Relaxed structures: BaYCo4P4

Films of BaYCo4P4 with (101) faces were cut to different thicknesses. Each has the bulk's composition, and bare surfaces. Indices refer to the conventional cell of the ordered crystal (P4/mmm). The in-plane lattice was held at the bulk's, and all atoms relaxed.

The (101) surface of BaYCo4P4 (P4/mmm), 3.5 Å film, spin-polarized, relaxed in PBEsol:
10
Lattice="11.5692 0 0 0 3.7153 0 0 0 15.7478" pbc="T T F"
P 6.005 0 6.166
Co 6.986 1.858 6.521
P 1.315 1.858 7.213
Co 2.172 0 7.674
Ba 10.377 0 7.874
Y 4.592 1.858 7.874
Co 7.012 0 8.074
P 7.869 1.858 8.534
Co 2.198 1.858 9.227
P 3.179 0 9.581

The (101) surface of BaYCo4P4 (P4/mmm), 3.5 Å film, spin-polarized, relaxed in r2SCAN (doubtful):
10
Lattice="11.763 0 0 0 3.7334 0 0 0 15.7478" pbc="T T F"
P 6.007 0 6.114
Co 7.057 1.867 6.426
P 1.351 1.867 7.328
Co 2.241 0 7.756
Ba 10.551 0 7.874
Y 4.669 1.867 7.874
Co 7.097 0 7.992
P 7.987 1.867 8.42
Co 2.281 1.867 9.322
P 3.331 0 9.633

The (101) surface of BaYCo4P4 (P4/mmm), 7.0 Å film, relaxed in PBEsol:
20
Lattice="11.5692 0 0 0 3.7153 0 0 0 19.2663" pbc="T T F"
P 6.543 0 6.486
P 1.689 1.858 6.718
Co 7.421 1.858 7.026
Co 2.323 0 7.392
Y 4.586 1.858 7.563
Ba 10.571 0 7.681
Co 7.003 0 8.662
Co 1.748 1.858 8.993
P 8.071 1.858 9.056
P 2.823 0 9.438
P 5.169 0 9.828
P 11.49 1.858 10.211
Co 6.244 1.858 10.274
Co 0.989 0 10.604
Ba 8.99 0 11.586
Y 3.406 1.858 11.703
Co 5.669 0 11.874
Co 0.571 1.858 12.241
P 6.303 1.858 12.548
P 1.449 0 12.78

The (101) surface of BaYCo4P4 (P4/mmm), 7.0 Å film, relaxed in r2SCAN:
20
Lattice="11.763 0 0 0 3.7334 0 0 0 19.2663" pbc="T T F"
P 6.621 0 6.45
P 1.722 1.867 6.728
Co 7.484 1.867 6.993
Co 2.346 0 7.402
Y 4.636 1.867 7.521
Ba 10.75 0 7.689
Co 7.087 0 8.634
Co 1.787 1.867 9.012
P 8.158 1.867 9.013
P 2.858 0 9.442
P 5.268 0 9.825
Co 6.339 1.867 10.255
P 11.73 1.867 10.254
Co 1.039 0 10.632
Ba 9.138 0 11.577
Y 3.49 1.867 11.745
Co 5.78 0 11.864
Co 0.642 1.867 12.273
P 6.403 1.867 12.539
P 1.505 0 12.816

The (101) surface of BaYCo4P4 (P4/mmm), 10.6 Å film, relaxed in PBEsol:
30
Lattice="11.5692 0 0 0 3.7153 0 0 0 22.7848" pbc="T T F"
P 6.406 0 6.503
P 1.615 1.858 6.65
Co 7.284 1.858 7.02
Co 2.259 0 7.323
Y 4.526 1.858 7.613
Ba 10.615 0 7.75
Co 6.922 0 8.69
Co 1.728 1.858 8.952
P 8.025 1.858 9.004
P 2.837 0 9.323
P 5.161 0 9.951
P 0.016 1.858 10.26
Co 6.285 1.858 10.377
Co 1.11 0 10.698
Ba 9.184 0 11.392
Y 3.4 1.858 11.392
Co 5.689 0 12.086
Co 0.515 1.858 12.407
P 6.784 1.858 12.525
P 1.639 0 12.833
P 3.962 0 13.462
Co 5.071 1.858 13.833
P 10.344 1.858 13.781
Co 11.447 0 14.094
Ba 7.754 0 15.035
Y 2.274 1.858 15.171
Co 4.541 0 15.462
Co 11.085 1.858 15.765
P 5.184 1.858 16.135
P 0.394 0 16.282

The (101) surface of BaYCo4P4 (P4/mmm), 10.6 Å film, relaxed in r2SCAN:
30
Lattice="11.763 0 0 0 3.7334 0 0 0 22.7848" pbc="T T F"
P 6.481 0 6.468
P 1.637 1.867 6.639
Co 7.334 1.867 6.998
Co 2.262 0 7.315
Y 4.562 1.867 7.551
Ba 10.771 0 7.72
Co 7 0 8.671
Co 1.749 1.867 8.953
P 8.11 1.867 8.968
P 2.858 0 9.306
P 5.252 0 9.943
P 0.038 1.867 10.267
Co 6.373 1.867 10.366
Co 1.141 0 10.704
Ba 9.338 0 11.392
Y 3.457 1.867 11.392
Co 5.772 0 12.081
Co 0.54 1.867 12.419
P 6.876 1.867 12.517
P 1.662 0 12.842
P 4.056 0 13.479
Co 5.164 1.867 13.832
P 10.567 1.867 13.817
Co 11.676 0 14.114
Ba 7.905 0 15.065
Y 2.352 1.867 15.233
Co 4.652 0 15.47
Co 11.343 1.867 15.786
P 5.277 1.867 16.146
P 0.432 0 16.316

The (101) surface of BaYCo4P4 (P4/mmm), 14.1 Å film, relaxed in PBEsol:
40
Lattice="11.5692 0 0 0 3.7153 0 0 0 26.3033" pbc="T T F"
P 6.42 0 6.516
P 1.611 1.858 6.649
Co 7.293 1.858 7.041
Co 2.256 0 7.316
Y 4.528 1.858 7.609
Ba 10.6 0 7.74
Co 6.917 0 8.706
Co 1.734 1.858 8.949
P 8.021 1.858 9.031
P 2.848 0 9.313
P 5.147 0 9.955
P 0 1.858 10.24
Co 6.263 1.858 10.386
Co 1.098 0 10.67
Ba 9.203 0 11.413
Y 3.412 1.858 11.391
Co 5.656 0 12.123
Co 0.523 1.858 12.394
P 6.769 1.858 12.511
P 1.657 0 12.782
P 3.95 0 13.522
P 10.408 1.858 13.792
Co 5.084 1.858 13.909
Co 11.521 0 14.18
Ba 7.974 0 14.891
Y 2.195 1.858 14.912
Co 4.509 0 15.633
Co 10.914 1.858 15.917
P 5.607 1.858 16.063
P 0.46 0 16.349
P 2.759 0 16.99
P 9.155 1.858 17.272
Co 3.874 1.858 17.355
Co 10.259 0 17.597
Ba 6.576 0 18.563
Y 1.079 1.858 18.694
Co 3.351 0 18.987
Co 9.883 1.858 19.262
P 3.996 1.858 19.654
P 10.756 0 19.787

The (101) surface of BaYCo4P4 (P4/mmm), 14.1 Å film, relaxed in r2SCAN:
40
Lattice="11.763 0 0 0 3.7334 0 0 0 26.3033" pbc="T T F"
P 6.483 0 6.471
P 1.621 1.867 6.627
Co 7.326 1.867 7.011
Co 2.248 0 7.299
Y 4.55 1.867 7.537
Ba 10.751 0 7.696
Co 6.979 0 8.679
Co 1.744 1.867 8.941
P 8.088 1.867 8.986
P 2.856 0 9.285
P 5.221 0 9.939
P 0.01 1.867 10.234
Co 6.335 1.867 10.371
Co 1.111 0 10.668
Ba 9.345 0 11.39
Y 3.458 1.867 11.378
Co 5.73 0 12.115
Co 0.536 1.867 12.397
P 6.852 1.867 12.499
P 1.671 0 12.779
P 4.03 0 13.525
P 10.612 1.867 13.804
Co 5.165 1.867 13.906
Co 11.734 0 14.188
Ba 8.119 0 14.913
Y 2.243 1.867 14.925
Co 4.59 0 15.635
Co 11.129 1.867 15.933
P 5.691 1.867 16.07
P 0.48 0 16.365
P 2.845 0 17.018
P 9.376 1.867 17.318
Co 3.957 1.867 17.362
Co 10.485 0 17.624
Ba 6.713 0 18.608
Y 1.151 1.867 18.767
Co 3.453 0 19.005
Co 10.138 1.867 19.292
P 4.08 1.867 19.677
P 10.982 0 19.832
